Relaxed surfaces of SnHg3O2F6 (R-3m)

Miller indices refer to the conventional cell with roughly a = 7.0 Å, c = 11.9 Å. A slab's termination, or an adsorbate's site, needn't be the most stable one. Unless it was free, the lattice is the bulk crystal's, which may come from another functional.

A (0001) slab (18 F, 9 Hg, 6 O and 3 Sn atoms), relaxed in r2SCAN:
36
Lattice="7.2788 0 0 -3.6394 6.3036 0 0 0 24.4459" pbc="T T F"
F 0 1.611 7.18
F -2.244 5.498 7.18
F 2.244 5.498 7.18
O 3.639 2.101 8.08
Sn 0 0 8.301
Hg -1.818 3.153 8.299
Hg 1.818 3.153 8.299
Hg 0 6.302 8.299
O 0 4.202 8.445
F 1.392 0.804 9.458
F 5.887 0.804 9.458
F 3.639 4.696 9.458
F -1.386 3.402 11.073
F 1.386 3.402 11.073
F 0 5.803 11.073
O 0 0 12.148
Hg 1.82 1.051 12.223
Hg 5.459 1.051 12.223
Sn 0 4.202 12.223
Hg 3.639 4.202 12.223
O 3.639 2.101 12.298
F 0 2.602 13.373
F -1.386 5.003 13.373
F 1.386 5.003 13.373
F 2.247 1.297 14.988
F 5.032 1.297 14.988
F 3.639 3.709 14.988
O 0 4.202 16.001
Hg 0 2.103 16.147
Sn 3.639 2.101 16.145
Hg -1.818 5.252 16.147
Hg 1.818 5.252 16.147
O 0 0 16.366
F 3.639 0.49 17.266
F 2.244 2.907 17.266
F 5.035 2.907 17.266
